Relaxed surfaces of Ag2BeSiSe4 (I-4)

Miller indices refer to the conventional cell with roughly a = 5.9 Å, c = 10.4 Å. A slab's termination, or an adsorbate's site, needn't be the most stable one. Unless it was free, the lattice is the bulk crystal's, which may come from another functional.

A (110) slab (12 Ag, 6 Be, 24 Se and 6 Si atoms), relaxed in r2SCAN+rVV10:
48
Lattice="8.3221 0 0 0 10.1668 0 0 0 26.8832" pbc="T T F"
Se 5.69 1.629 7.259
Se 1.515 6.504 7.41
Ag 7.198 9.991 7.981
Be 0.501 5.153 8.533
Se 3.646 9.174 8.697
Si 6.192 2.583 9.212
Se 0.106 3.253 9.156
Ag 3.306 1.752 9.327
Si 2.025 7.706 9.264
Se 4.514 4.129 9.38
Ag 5.697 8.126 9.801
Se 0.06 8.796 9.784
Se 6.315 1.24 11.135
Ag 0.122 5.022 11.098
Se 2.357 6.4 11.144
Be 4.188 5.081 11.337
Ag 4.061 9.953 11.315
Be 8.212 0.075 11.459
Se 1.795 1.219 11.567
Se 6.088 6.292 11.607
Se 3.949 3.804 13.177
Se 8.068 9.022 13.339
Si 2.058 2.535 13.392
Ag 6.33 2.569 13.423
Se 0.255 3.938 13.544
Si 6.264 7.618 13.491
Ag 1.992 7.653 13.46
Se 4.373 8.888 13.707
Se 2.234 1.209 15.276
Se 6.528 6.303 15.317
Be 0.11 5.158 15.424
Be 4.134 10.165 15.546
Ag 4.261 4.869 15.569
Se 5.965 1.317 15.739
Se 2.007 6.323 15.749
Ag 8.2 10.106 15.785
Ag 2.625 3.043 17.082
Se 8.262 3.712 17.099
Se 3.809 9.213 17.503
Si 6.298 2.623 17.619
Ag 5.017 6.835 17.556
Si 2.13 7.667 17.672
Se 8.216 8.336 17.727
Se 4.676 4.09 18.186
Be 7.821 0.07 18.35
Ag 1.124 4.908 18.902
Se 6.808 1.421 19.473
Se 2.632 6.713 19.624

A (110) slab (20 Ag, 10 Be, 40 Se and 10 Si atoms), relaxed in r2SCAN+rVV10 with the first 28 atoms held:
80
Lattice="8.3221 0 0 0 10.1668 0 0 0 35.2053" pbc="T T F"
Se 0.218 3.847 13.677
Se 4.379 8.93 13.677
Se 2.316 1.237 15.305
Se 6.477 6.32 15.305
Ag 0 0 15.522
Be 4.161 0 15.522
Be 0 5.083 15.522
Ag 4.161 5.083 15.522
Se 6.007 1.237 15.74
Se 1.846 6.32 15.74
Se 8.105 3.847 17.368
Se 3.943 8.93 17.368
Ag 2.081 2.542 17.603
Si 6.242 2.542 17.603
Si 2.081 7.625 17.603
Ag 6.242 7.625 17.603
Se 4.379 3.847 17.838
Se 0.218 8.93 17.838
Se 6.477 1.237 19.466
Se 2.316 6.32 19.466
Be 0 0 19.683
Ag 4.161 0 19.683
Ag 0 5.083 19.683
Be 4.161 5.083 19.683
Se 1.846 1.237 19.901
Se 6.007 6.32 19.901
Se 3.943 3.847 21.529
Se 8.105 8.93 21.529
Se 5.674 1.647 7.247
Se 1.485 6.485 7.403
Ag 7.194 10.008 7.925
Be 0.502 5.129 8.542
Se 3.641 9.146 8.686
Si 6.174 2.587 9.208
Se 0.089 3.256 9.221
Ag 3.271 1.752 9.328
Si 2.009 7.691 9.252
Se 4.488 4.125 9.366
Se 0.064 8.833 9.733
Ag 5.726 8.131 9.779
Se 6.292 1.231 11.121
Se 2.315 6.373 11.128
Ag 0.074 4.979 11.232
Be 4.157 5.075 11.319
Ag 4.032 9.936 11.268
Be 8.202 0.09 11.428
Se 1.789 1.232 11.599
Se 6.057 6.282 11.594
Se 3.933 3.854 13.182
Se 8.084 8.959 13.243
Si 2.084 2.537 13.438
Ag 6.246 2.534 13.424
Ag 2.057 7.643 13.447
Si 6.251 7.625 13.455
Si 2.071 2.541 21.75
Ag 6.266 2.56 21.758
Ag 2.076 7.618 21.782
Si 6.238 7.621 21.768
Se 0.238 3.876 21.962
Se 4.39 8.937 22.023
Se 2.265 1.198 23.611
Se 6.533 6.316 23.607
Be 0.12 5.173 23.777
Ag 4.29 4.853 23.937
Be 4.165 10.159 23.887
Ag 8.248 10.062 23.973
Se 6.008 1.289 24.077
Se 2.031 6.314 24.084
Ag 2.596 3.048 25.427
Se 8.258 3.75 25.473
Se 3.834 9.208 25.839
Ag 5.051 6.835 25.878
Si 6.313 2.608 25.953
Si 2.149 7.671 25.997
Se 8.233 8.339 25.985
Se 4.681 4.063 26.52
Be 7.82 0.045 26.663
Ag 1.128 4.924 27.28
Se 6.837 1.402 27.803
Se 2.648 6.73 27.958
